Relaxed structures from a DFT study of the basal 90° Shockley partial in InN (P63mc)

They can include metastable forms and reference structures, such as a clean host or a free molecule. Learned potentials proposed many of the starting structures, and made any amorphous part.

A clean dipole's atoms and cell (144 In and 144 N atoms, net moment 2 μB), relaxed in r2SCAN:
288
Lattice="19.079 -17.2643 0.0141 17.6332 17.2643 0.0128 0 0 7.0954" pbc="T T T"
In 19.241 -16.908 0.017
N 19.551 -14.728 0.018
In 21.642 -14.053 0.018
In 15.53 -13.985 0.017
N 21.711 -11.857 0.017
N 15.584 -11.819 0.015
In 13.57 -11.064 0.015
In 19.675 -11.15 0.016
N 13.558 -8.911 0.01
In 27.902 -8.268 0.022
In 9.514 -8.231 0.009
In 15.603 -8.227 0.012
N 9.502 -6.09 0.008
N 15.555 -6.064 0.011
N 27.93 -6.064 0.025
In 7.441 -5.466 0.006
In 13.506 -5.341 0.009
N 7.385 -3.335 0.005
N 32.209 -3.245 0.029
In 3.499 -2.567 0.004
In 9.33 -2.461 0.006
In 28.094 -2.513 0.034
N 4.007 -0.508 0.004
N 34.773 -0.385 0.031
N 9.131 -0.298 0.006
In 6.976 0.378 0.006
In 25.11 0.488 0.033
N 6.776 2.535 0.005
N 31.098 2.553 0.029
In 8.85 3.235 0.007
In 27.201 3.359 0.043
N 8.816 5.421 0.007
N 27.18 5.488 0.024
In 6.75 6.078 0.005
In 12.943 6.105 0.009
N 12.931 8.279 0.01
In 14.986 8.962 0.012
N 21.055 11.032 0.016
N 15.028 11.128 0.014
In 13.004 11.848 0.012
In 19.052 11.81 0.015
N 19.103 13.952 0.017
In 15.205 14.738 0.016
N 28.594 -0.335 0.069
In 30.819 0.402 0.06
N 16.492 -14.725 1.788
In 18.565 -14.011 1.789
N 18.635 -11.834 1.789
In 22.757 -11.175 1.791
In 16.607 -11.114 1.788
N 22.784 -8.972 1.789
N 10.528 -8.921 1.781
N 16.612 -8.945 1.786
In 18.666 -8.27 1.787
In 24.835 -8.257 1.792
In 12.552 -8.193 1.785
N 18.629 -6.095 1.784
N 12.508 -6.04 1.783
N 24.848 -6.039 1.791
In 16.574 -5.381 1.784
In 22.76 -5.418 1.787
In 29.004 -5.4 1.795
In 10.456 -5.335 1.782
N 4.379 -3.409 1.778
N 10.356 -3.179 1.781
N 16.479 -3.213 1.782
N 22.723 -3.237 1.783
N 29.122 -3.212 1.792
In 6.363 -2.688 1.779
In 18.529 -2.551 1.781
In 12.374 -2.469 1.782
In 24.783 -2.529 1.787
In 31.227 -2.536 1.802
N 6.507 -0.583 1.779
N 1.06 -0.388 1.783
N 18.326 -0.386 1.774
N 24.31 -0.388 1.767
N 31.757 -0.394 1.783
N 12.189 -0.305 1.781
In 3.253 0.301 1.78
In 16.261 0.341 1.779
In 22.263 0.324 1.779
In 10.111 0.392 1.781
In 33.846 0.37 1.794
N 3.572 2.507 1.779
N 16.087 2.505 1.781
N 22.169 2.485 1.777
N 9.914 2.571 1.78
N 28.162 2.634 1.813
In 5.665 3.153 1.779
In 11.97 3.248 1.781
In 18.126 3.183 1.781
In 24.15 3.294 1.796
In 30.19 3.335 1.813
N 18.049 5.342 1.785
N 5.718 5.364 1.779
N 11.91 5.424 1.782
N 24.14 5.429 1.786
N 30.205 5.484 1.802
In 9.851 6.112 1.781
In 16.008 6.077 1.784
In 22.079 6.073 1.784
In 28.178 6.206 1.796
N 15.983 8.239 1.786
N 22.068 8.213 1.787
N 9.852 8.304 1.782
In 18.026 8.932 1.787
In 24.091 8.949 1.79
In 11.916 8.979 1.784
N 18.055 11.083 1.789
N 24.092 11.083 1.792
N 11.958 11.16 1.787
In 22.038 11.74 1.79
In 16.048 11.843 1.789
N 16.153 14.005 1.793
In 18.207 14.746 1.791
In 27.847 0.499 1.922
In 25.391 0.464 3.444
In 19.223 -16.907 3.568
N 19.545 -14.727 3.565
In 21.638 -14.053 3.565
In 15.545 -13.981 3.566
N 21.709 -11.857 3.565
N 15.589 -11.816 3.563
In 13.574 -11.062 3.56
In 19.673 -11.15 3.564
N 19.69 -8.966 3.562
N 25.851 -8.975 3.566
N 13.559 -8.909 3.559
In 21.748 -8.288 3.565
In 27.905 -8.265 3.57
In 9.512 -8.236 3.555
In 15.604 -8.227 3.56
N 9.502 -6.094 3.555
N 15.556 -6.064 3.557
N 21.727 -6.097 3.565
N 27.938 -6.061 3.572
In 7.441 -5.467 3.553
In 19.657 -5.42 3.56
In 13.507 -5.341 3.557
In 25.902 -5.334 3.562
N 7.384 -3.336 3.553
N 13.403 -3.18 3.555
N 19.581 -3.244 3.557
N 32.202 -3.235 3.582
N 25.969 -3.094 3.551
In 3.5 -2.566 3.551
In 21.635 -2.577 3.555
In 9.329 -2.461 3.554
In 15.442 -2.506 3.555
In 28.133 -2.518 3.574
N 4.017 -0.509 3.551
N 21.361 -0.413 3.564
N 28.884 -0.422 3.585
N 34.739 -0.373 3.585
N 9.13 -0.297 3.555
N 15.253 -0.343 3.551
In 19.296 0.308 3.561
In 6.973 0.376 3.553
In 13.191 0.383 3.553
In 30.93 0.383 3.573
N 6.776 2.534 3.553
N 19.143 2.469 3.557
N 31.126 2.549 3.581
N 13.012 2.552 3.555
N 25.158 2.613 3.558
In 8.85 3.234 3.554
In 15.062 3.22 3.554
In 21.159 3.192 3.558
In 27.161 3.388 3.556
N 21.101 5.344 3.561
N 8.816 5.42 3.555
N 14.989 5.386 3.557
N 27.176 5.513 3.571
In 19.048 6.047 3.559
In 6.751 6.079 3.553
In 12.943 6.104 3.556
In 25.121 6.154 3.564
N 19.017 8.196 3.56
N 12.93 8.278 3.558
N 25.121 8.289 3.565
In 21.049 8.9 3.562
In 14.984 8.963 3.559
N 21.056 11.031 3.564
N 15.024 11.13 3.562
In 19.053 11.81 3.563
In 13.002 11.853 3.563
N 19.106 13.951 3.564
In 15.202 14.742 3.566
N 16.493 -14.725 5.344
In 18.565 -14.011 5.341
N 18.635 -11.834 5.338
In 22.758 -11.178 5.338
In 16.608 -11.113 5.338
N 22.786 -8.976 5.336
N 10.528 -8.92 5.331
N 16.612 -8.944 5.335
In 18.666 -8.27 5.336
In 24.835 -8.255 5.339
In 12.552 -8.192 5.332
N 18.626 -6.094 5.334
N 12.509 -6.039 5.331
N 24.85 -6.037 5.337
In 16.572 -5.382 5.332
In 22.769 -5.402 5.334
In 10.456 -5.335 5.329
N 4.379 -3.408 5.326
N 10.356 -3.178 5.328
N 16.475 -3.216 5.33
N 22.749 -3.207 5.328
In 6.362 -2.688 5.327
In 18.524 -2.554 5.33
In 12.375 -2.469 5.329
In 24.818 -2.519 5.32
N 6.507 -0.583 5.328
N 1.063 -0.389 5.322
N 18.302 -0.392 5.326
N 12.192 -0.305 5.328
N 24.523 -0.331 5.272
In 3.255 0.301 5.323
In 16.249 0.342 5.328
In 22.358 0.325 5.296
In 10.112 0.392 5.328
In 28.141 0.536 5.3
N 3.572 2.508 5.324
N 16.083 2.506 5.329
N 22.188 2.478 5.331
N 9.915 2.571 5.328
N 28.13 2.641 5.335
In 5.665 3.153 5.326
In 11.972 3.248 5.329
In 18.12 3.186 5.328
In 24.169 3.29 5.324
In 30.198 3.344 5.343
N 18.047 5.344 5.331
N 5.718 5.363 5.326
N 11.91 5.424 5.33
N 24.144 5.427 5.343
N 30.2 5.484 5.347
In 9.851 6.112 5.329
In 16.006 6.078 5.331
In 22.083 6.074 5.336
In 28.172 6.208 5.347
N 15.982 8.24 5.333
N 22.07 8.213 5.336
N 9.852 8.303 5.33
In 18.026 8.932 5.334
In 24.092 8.95 5.34
In 11.915 8.978 5.332
N 18.056 11.082 5.336
N 24.092 11.084 5.34
N 11.956 11.159 5.335
In 22.038 11.74 5.338
In 16.048 11.842 5.335
N 16.155 14.004 5.337
In 18.208 14.745 5.338
In 29.003 -5.397 5.351
N 29.116 -3.209 5.363
In 31.222 -2.523 5.357
N 31.735 -0.376 5.395
In 33.831 0.372 5.371
N 19.692 -8.967 7.109
N 25.849 -8.976 7.113
In 21.749 -8.288 7.108
N 21.729 -6.097 7.103
In 19.66 -5.417 7.106
In 25.895 -5.334 7.112
N 13.402 -3.18 7.103
N 19.588 -3.241 7.102
N 25.946 -3.087 7.11
In 21.642 -2.565 7.101
In 15.44 -2.506 7.104
N 21.378 -0.399 7.063
N 15.251 -0.343 7.104
In 19.308 0.308 7.086
In 13.19 0.383 7.104
N 19.139 2.468 7.099
N 13.013 2.552 7.103
N 25.187 2.592 7.111
In 15.063 3.22 7.104
In 21.155 3.19 7.098
N 21.098 5.343 7.106
N 14.99 5.387 7.105
In 19.046 6.047 7.106
In 25.131 6.153 7.112
N 19.016 8.197 7.108
N 25.126 8.289 7.113
In 21.048 8.901 7.109

The stacking fault alone (6 In and 6 N atoms), relaxed in r2SCAN:
12
Lattice="3.0724 0 1.7738 -2.0483 17.2027 0 0 0 3.5477" pbc="T T T"
In -1.024 8.949 1.774
N -1.024 11.117 1.774
In -1.024 14.677 1.774
N -1.024 16.85 1.774
In 0 0.351 3.548
N 0 2.524 3.548
In 2.048 3.225 3.548
N 2.048 5.392 3.548
In 0 6.087 3.548
N 0 8.254 3.548
In 0 11.812 3.548
N 0 13.979 3.548

A clean dipole's atoms and cell (144 In and 144 N atoms), relaxed in r2SCAN:
288
Lattice="19.1676 -17.246 -0.0056 17.5299 17.246 0.0325 0 0 7.0954" pbc="T T T"
In 19.381 -16.887 0.016
N 19.64 -14.722 0.005
In 21.688 -13.997 0.014
N 19.556 -3.209 0.016
In 3.672 -2.541 0.005
In 15.475 -2.492 0.02
In 21.604 -2.526 0.014
N 4.127 -0.394 0.035
N 21.332 -0.368 0.023
N 34.855 -0.385 0.032
In 19.282 0.352 0.037
N 12.871 2.495 0.044
N 19.078 2.512 0.026
In 14.941 3.204 0.046
In 21.121 3.203 0.019
N 14.886 5.378 0.024
In 12.835 6.083 0.026
N 19.164 13.99 0.035
In 15.138 14.73 0.03
N 15.094 -0.334 0.112
In 6.142 0.364 0.088
In 12.985 0.337 0.172
In 9.117 0.351 1.271
N 10.476 -3.35 1.506
N 9.653 2.453 1.611
N 10.594 -8.962 1.723
In 12.626 -8.26 1.747
N 12.603 -6.103 1.744
In 10.544 -5.492 1.654
In 6.653 -2.556 1.746
In 12.467 -2.631 1.748
In 9.755 6.088 1.728
N 16.619 -14.705 1.767
In 18.658 -13.982 1.774
N 18.721 -11.818 1.77
In 16.695 -11.084 1.764
In 22.79 -11.121 1.772
N 16.687 -8.926 1.762
N 22.806 -8.949 1.773
In 18.726 -8.232 1.771
In 24.854 -8.243 1.769
N 18.673 -6.068 1.777
N 24.826 -6.066 1.777
In 16.627 -5.369 1.768
In 22.759 -5.386 1.78
In 28.986 -5.281 1.775
N 4.63 -3.267 1.78
N 16.496 -3.204 1.781
N 22.653 -3.216 1.789
N 29.036 -3.053 1.782
In 18.53 -2.506 1.79
In 24.71 -2.524 1.785
In 31.201 -2.469 1.79
N 1.18 -0.385 1.803
N 7.171 -0.418 1.839
N 24.378 -0.371 1.79
N 31.85 -0.354 1.795
N 18.265 -0.347 1.807
In 22.323 0.333 1.8
In 16.213 0.366 1.829
In 33.909 0.378 1.799
In 28.367 0.476 1.782
N 3.528 2.52 1.793
N 16.005 2.525 1.809
N 22.131 2.495 1.795
N 28.173 2.627 1.783
In 11.76 3.128 1.794
In 5.594 3.234 1.787
In 18.059 3.216 1.801
In 24.157 3.211 1.787
In 30.194 3.357 1.792
N 11.787 5.329 1.785
N 5.666 5.405 1.77
N 17.976 5.381 1.793
N 24.089 5.372 1.781
N 30.185 5.498 1.787
In 15.927 6.082 1.791
In 22.042 6.063 1.79
In 28.132 6.134 1.775
N 22.019 8.223 1.788
N 9.771 8.282 1.76
N 15.918 8.254 1.789
In 17.969 8.948 1.792
In 24.052 8.92 1.785
In 11.821 9.006 1.781
N 18.021 11.118 1.797
N 24.077 11.072 1.791
N 11.849 11.197 1.789
In 15.989 11.837 1.796
In 22.063 11.813 1.793
N 16.134 14.007 1.804
In 18.196 14.719 1.813
In 3.241 0.357 1.851
N 11.948 -0.529 2.147
N 10.509 -0.498 2.685
In 9.638 -2.566 3.305
In 8.686 3.194 3.438
N 19.635 -14.718 3.548
In 15.675 -13.943 3.542
N 15.695 -11.786 3.538
N 21.764 -11.822 3.544
In 13.664 -11.072 3.528
In 19.728 -11.107 3.544
N 13.648 -8.923 3.521
N 19.735 -8.941 3.545
N 25.888 -8.941 3.542
In 9.568 -8.306 3.494
In 15.682 -8.227 3.537
In 21.78 -8.247 3.546
In 27.936 -8.211 3.53
N 9.577 -6.156 3.451
N 15.639 -6.069 3.544
N 27.942 -6.008 3.547
In 7.559 -5.441 3.504
In 13.588 -5.416 3.526
N 7.623 -3.263 3.515
N 13.48 -3.258 3.533
N 8.729 5.373 3.505
N 27.136 5.435 3.547
In 6.696 6.123 3.541
In 12.835 6.086 3.541
N 25.071 8.231 3.549
N 12.84 8.272 3.55
In 19.355 -16.881 3.553
In 21.681 -13.987 3.552
N 21.733 -6.077 3.553
In 19.681 -5.374 3.553
In 25.86 -5.365 3.551
N 19.55 -3.207 3.568
N 25.806 -3.188 3.558
N 32.206 -3.201 3.564
In 3.689 -2.522 3.554
In 15.489 -2.519 3.559
In 21.599 -2.525 3.564
In 27.87 -2.457 3.557
N 4.285 -0.389 3.626
N 15.235 -0.357 3.615
N 21.318 -0.367 3.574
N 34.837 -0.384 3.574
N 27.413 -0.315 3.558
In 19.26 0.348 3.592
In 25.35 0.352 3.562
In 30.938 0.488 3.573
N 6.612 2.493 3.57
N 12.896 2.492 3.559
N 19.073 2.51 3.58
N 25.168 2.513 3.561
N 31.166 2.635 3.566
In 14.958 3.225 3.572
In 21.117 3.2 3.57
In 27.167 3.285 3.557
N 14.89 5.391 3.565
N 21.036 5.364 3.564
In 18.992 6.073 3.57
In 25.083 6.08 3.555
N 18.974 8.239 3.567
In 21.015 8.934 3.559
In 14.901 8.96 3.563
N 14.949 11.138 3.569
N 21.057 11.096 3.559
In 19.037 11.828 3.57
In 12.916 11.87 3.564
N 19.179 13.997 3.583
In 15.133 14.73 3.576
In 6.391 0.332 3.686
In 13.21 0.343 3.687
In 10.22 0.374 4.822
N 10.507 -3.311 5.123
In 10.557 -5.465 5.224
N 9.816 2.491 5.162
N 16.623 -14.706 5.316
In 18.664 -13.984 5.326
N 18.723 -11.819 5.32
In 16.697 -11.085 5.312
In 22.781 -11.117 5.32
N 10.594 -8.971 5.264
N 16.688 -8.928 5.311
N 22.804 -8.946 5.32
In 12.624 -8.268 5.295
In 18.726 -8.232 5.319
In 24.853 -8.245 5.317
N 12.601 -6.115 5.295
N 18.672 -6.067 5.326
N 24.826 -6.067 5.324
In 16.627 -5.365 5.321
In 22.759 -5.387 5.327
In 28.988 -5.286 5.323
N 4.609 -3.291 5.321
N 16.49 -3.198 5.343
N 22.654 -3.217 5.335
N 29.037 -3.056 5.33
In 6.635 -2.632 5.313
In 12.481 -2.54 5.299
In 18.525 -2.503 5.344
In 24.711 -2.525 5.332
In 31.203 -2.469 5.339
N 1.153 -0.385 5.328
N 24.381 -0.372 5.335
N 31.86 -0.356 5.346
In 22.328 0.333 5.343
In 3.201 0.368 5.34
In 28.37 0.477 5.333
N 3.505 2.527 5.332
N 22.135 2.495 5.342
N 28.171 2.629 5.334
In 5.564 3.248 5.32
In 11.869 3.229 5.334
In 24.159 3.212 5.335
In 30.193 3.358 5.339
N 5.656 5.416 5.312
N 11.818 5.395 5.331
N 17.967 5.377 5.343
N 24.09 5.373 5.329
N 30.186 5.498 5.334
In 9.767 6.107 5.276
In 15.917 6.081 5.346
In 22.044 6.067 5.335
In 28.131 6.128 5.319
N 22.02 8.229 5.333
N 9.775 8.295 5.309
N 15.915 8.254 5.339
In 17.967 8.948 5.34
In 24.055 8.927 5.313
In 11.83 8.998 5.329
N 18.021 11.119 5.343
N 24.08 11.083 5.294
N 11.852 11.192 5.337
In 15.989 11.836 5.343
In 22.054 11.792 5.334
N 16.131 14.006 5.349
N 12.15 -0.385 5.446
N 18.24 -0.343 5.375
In 16.176 0.361 5.422
In 33.918 0.377 5.354
N 15.982 2.522 5.361
In 18.043 3.21 5.352
In 18.192 14.718 5.354
N 7.33 -0.548 5.616
N 8.764 -0.547 6.122
In 9.465 -2.617 6.845
In 8.674 3.196 6.919
In 9.569 -8.328 7.036
N 9.566 -6.184 6.985
N 8.726 5.372 7.033
In 15.674 -13.942 7.088
N 15.694 -11.786 7.086
N 21.767 -11.829 7.096
In 13.662 -11.074 7.076
In 19.731 -11.109 7.093
N 13.646 -8.925 7.07
N 19.737 -8.942 7.093
N 25.886 -8.945 7.09
In 15.679 -8.229 7.084
In 21.781 -8.246 7.096
In 27.934 -8.212 7.08
N 15.634 -6.071 7.09
N 21.736 -6.077 7.101
N 27.941 -6.009 7.096
In 7.527 -5.528 7.063
In 13.587 -5.408 7.063
In 19.683 -5.374 7.1
In 25.859 -5.365 7.099
N 7.516 -3.402 7.085
N 13.478 -3.242 7.064
N 25.804 -3.189 7.106
N 32.209 -3.2 7.112
In 27.868 -2.457 7.103
N 27.409 -0.317 7.105
In 25.347 0.352 7.11
In 30.933 0.488 7.114
N 6.582 2.501 7.085
N 25.168 2.514 7.11
N 31.165 2.636 7.113
In 27.165 3.29 7.106
N 21.038 5.367 7.109
N 27.132 5.444 7.097
In 6.692 6.118 7.085
In 18.994 6.074 7.113
In 25.077 6.089 7.103
N 18.977 8.241 7.112
N 25.057 8.245 7.096
N 12.84 8.27 7.108
In 21.02 8.934 7.11
In 14.9 8.963 7.113
N 14.95 11.14 7.117
N 21.064 11.098 7.115
In 19.037 11.822 7.118
In 12.917 11.871 7.111

A clean dipole's atoms and cell (144 In and 144 N atoms), relaxed in r2SCAN with forces of up to 0.13 eV/Å left:
288
Lattice="19.016 -17.2629 -0.0185 17.6538 17.2629 -0.0219 0 0 7.0954" pbc="T T T"
In 19.31 -16.897 -0.01
N 19.557 -14.729 -0.016
In 21.614 -14.027 -0.016
In 7.419 -5.675 0.014
In 3.572 -2.541 0.02
N 34.889 -0.373 -0.034
In 21.051 8.902 -0.021
N 21.082 11.059 -0.007
In 19.077 11.836 -0.018
N 19.199 14.004 -0.013
In 15.233 14.774 -0.019
N 7.382 -3.568 0.051
In 6.131 0.455 0.117
N 7.226 -0.549 1.586
N 18.632 -11.818 1.749
In 22.701 -11.135 1.748
N 22.721 -8.961 1.744
N 16.596 -8.914 1.748
In 18.638 -8.23 1.745
In 24.768 -8.248 1.739
N 12.502 -6.073 1.749
N 18.584 -6.064 1.743
N 24.75 -6.069 1.739
In 16.539 -5.351 1.743
In 22.682 -5.392 1.742
In 28.911 -5.272 1.736
N 16.412 -3.185 1.741
N 22.598 -3.221 1.74
N 28.986 -3.045 1.736
In 12.335 -2.478 1.731
In 18.457 -2.507 1.741
In 24.657 -2.529 1.739
In 31.152 -2.449 1.734
N 24.37 -0.373 1.739
N 11.969 -0.316 1.695
N 18.24 -0.346 1.742
N 31.875 -0.345 1.733
In 22.315 0.32 1.74
In 16.19 0.376 1.741
In 33.94 0.398 1.73
In 28.38 0.473 1.737
N 9.809 2.498 1.724
N 16.032 2.54 1.743
N 22.159 2.484 1.74
N 28.21 2.626 1.735
In 11.886 3.236 1.731
In 18.086 3.214 1.743
In 24.186 3.195 1.737
In 30.228 3.368 1.735
N 11.863 5.415 1.745
N 18.014 5.379 1.745
N 24.13 5.358 1.736
N 30.229 5.509 1.732
In 22.074 6.024 1.743
In 9.82 6.135 1.746
In 15.977 6.108 1.747
In 28.174 6.135 1.735
N 22.045 8.178 1.747
N 15.965 8.28 1.75
In 11.886 9.047 1.75
In 18.016 8.961 1.749
N 16.528 -14.701 1.754
In 18.57 -13.985 1.751
In 16.607 -11.074 1.751
N 10.519 -8.978 1.757
In 12.537 -8.235 1.752
In 10.453 -5.439 1.761
N 4.512 -3.319 1.774
N 10.339 -3.249 1.756
In 6.525 -2.595 1.751
N 1.242 -0.389 1.798
In 9.838 0.338 1.805
N 3.601 2.504 1.784
In 5.658 3.239 1.808
N 5.73 5.406 1.771
N 9.835 8.324 1.752
In 24.078 8.852 1.758
N 24.08 10.991 1.778
N 18.067 11.129 1.754
N 11.924 11.235 1.752
In 22.088 11.786 1.751
In 16.049 11.872 1.754
N 16.205 14.04 1.759
In 18.266 14.75 1.768
In 3.328 0.33 1.859
In 19.263 -16.888 3.533
N 19.542 -14.724 3.527
In 21.592 -14.006 3.525
In 15.585 -13.938 3.53
N 15.608 -11.78 3.526
N 21.676 -11.839 3.52
In 13.577 -11.065 3.526
In 19.64 -11.112 3.524
N 13.56 -8.914 3.52
N 19.648 -8.944 3.521
N 25.802 -8.942 3.514
In 9.483 -8.333 3.523
In 21.695 -8.255 3.519
In 15.589 -8.205 3.521
In 27.849 -8.201 3.51
N 9.473 -6.18 3.512
N 21.654 -6.083 3.516
N 15.535 -6.044 3.516
N 27.867 -5.999 3.511
In 7.433 -5.529 3.531
In 13.491 -5.352 3.515
In 19.6 -5.377 3.518
In 25.784 -5.364 3.513
N 13.356 -3.18 3.5
N 19.488 -3.209 3.516
N 25.754 -3.188 3.512
N 32.143 -3.181 3.51
In 9.358 -2.523 3.542
In 15.388 -2.479 3.509
In 21.541 -2.534 3.515
In 27.821 -2.454 3.511
N 21.311 -0.374 3.515
N 34.859 -0.371 3.507
N 15.133 -0.314 3.501
N 27.412 -0.308 3.511
In 6.788 0.26 3.501
In 19.258 0.34 3.517
In 25.348 0.346 3.513
In 13.067 0.379 3.484
In 30.97 0.501 3.513
N 12.928 2.548 3.509
N 19.1 2.502 3.517
N 25.2 2.51 3.513
N 31.201 2.648 3.51
In 8.777 3.223 3.52
In 14.996 3.242 3.511
In 21.144 3.18 3.517
In 27.202 3.277 3.511
N 21.07 5.342 3.52
N 8.801 5.4 3.523
N 14.94 5.414 3.518
N 27.184 5.43 3.509
In 6.764 6.141 3.536
In 12.9 6.143 3.511
In 19.031 6.067 3.52
In 25.126 6.05 3.516
N 19.007 8.231 3.522
N 25.117 8.199 3.52
N 12.9 8.323 3.521
In 21.049 8.905 3.515
In 14.961 9 3.523
N 21.083 11.062 3.511
N 15.014 11.175 3.527
In 19.083 11.842 3.523
In 12.986 11.908 3.528
N 19.238 14.007 3.528
In 15.22 14.774 3.53
N 7.404 -3.372 3.557
In 3.629 -2.527 3.554
N 4.43 -0.446 3.59
N 9.084 -0.374 3.624
N 6.728 2.452 3.552
N 10.396 -3.327 5.248
N 16.532 -14.702 5.305
In 18.575 -13.986 5.307
N 18.632 -11.819 5.3
In 16.608 -11.074 5.3
In 22.7 -11.138 5.295
N 10.518 -8.97 5.296
N 22.72 -8.962 5.292
N 16.594 -8.914 5.296
In 12.546 -8.247 5.295
In 18.637 -8.23 5.295
In 24.767 -8.249 5.289
N 12.525 -6.089 5.288
N 18.581 -6.064 5.291
N 24.75 -6.07 5.288
In 10.469 -5.485 5.271
In 16.534 -5.35 5.292
In 22.682 -5.391 5.289
In 28.912 -5.273 5.285
N 4.43 -3.374 5.344
N 16.403 -3.183 5.286
N 22.599 -3.221 5.288
N 28.987 -3.046 5.285
In 12.363 -2.502 5.289
In 18.45 -2.506 5.288
In 24.658 -2.53 5.286
In 31.153 -2.448 5.286
N 1.222 -0.388 5.31
N 24.372 -0.374 5.287
N 12.108 -0.331 5.307
N 18.226 -0.344 5.285
N 31.886 -0.348 5.286
In 3.305 0.346 5.268
In 22.317 0.318 5.289
In 16.168 0.373 5.283
In 33.949 0.397 5.291
In 10.115 0.473 5.261
In 28.385 0.472 5.285
N 3.583 2.518 5.31
N 16.023 2.539 5.286
N 22.16 2.481 5.29
N 9.86 2.595 5.305
N 28.21 2.626 5.285
In 5.644 3.227 5.276
In 18.079 3.211 5.288
In 24.185 3.196 5.29
In 11.936 3.293 5.295
In 30.226 3.372 5.282
N 5.727 5.404 5.297
N 18.01 5.378 5.292
N 24.127 5.358 5.292
N 11.879 5.454 5.295
N 30.229 5.514 5.279
In 22.076 6.037 5.291
In 9.821 6.13 5.302
In 15.973 6.109 5.291
In 28.174 6.141 5.28
N 22.047 8.197 5.294
N 9.834 8.32 5.302
N 15.965 8.28 5.296
In 24.084 8.873 5.278
In 11.887 9.037 5.299
In 18.017 8.962 5.295
N 24.087 11.025 5.274
N 18.074 11.131 5.298
N 11.924 11.229 5.302
In 22.052 11.727 5.3
In 16.052 11.872 5.299
N 16.208 14.04 5.299
In 18.271 14.749 5.296
In 6.46 -2.863 5.385
N 7.389 -0.812 5.775
N 8.547 -0.854 6.217
In 9.345 -2.839 7.027
In 15.581 -13.935 7.076
N 21.684 -11.852 7.071
N 15.605 -11.778 7.073
In 13.574 -11.062 7.076
In 19.649 -11.117 7.072
N 25.798 -8.957 7.062
N 13.556 -8.91 7.076
N 19.65 -8.947 7.068
In 9.503 -8.331 7.077
In 21.696 -8.254 7.065
In 15.587 -8.206 7.07
In 27.842 -8.204 7.056
N 9.508 -6.173 7.07
N 21.654 -6.083 7.063
N 15.532 -6.044 7.067
N 27.865 -6.001 7.058
In 13.484 -5.361 7.068
In 19.6 -5.375 7.064
In 25.784 -5.362 7.061
N 13.36 -3.192 7.068
N 19.487 -3.208 7.06
N 25.754 -3.186 7.06
N 32.151 -3.181 7.057
In 15.39 -2.482 7.065
In 21.541 -2.534 7.061
In 27.821 -2.455 7.058
N 4.165 -0.408 7.089
N 21.308 -0.374 7.061
N 15.159 -0.318 7.069
N 27.413 -0.309 7.059
In 19.253 0.339 7.059
In 25.349 0.344 7.061
In 13.105 0.396 7.077
In 30.963 0.502 7.054
N 6.643 2.531 7.075
N 19.097 2.502 7.062
N 25.202 2.507 7.061
N 12.951 2.561 7.064
N 31.199 2.649 7.055
In 8.743 3.207 7.067
In 21.141 3.18 7.061
In 15.011 3.251 7.066
In 27.2 3.284 7.057
N 21.068 5.343 7.062
N 8.789 5.389 7.073
N 14.947 5.421 7.068
N 27.18 5.439 7.055
In 6.751 6.119 7.079
In 12.905 6.144 7.077
In 19.029 6.067 7.065
In 25.125 6.075 7.061
N 19.007 8.232 7.07
N 25.115 8.236 7.063
N 12.902 8.323 7.075
In 14.964 8.999 7.071
N 15.017 11.174 7.073
In 12.989 11.908 7.074
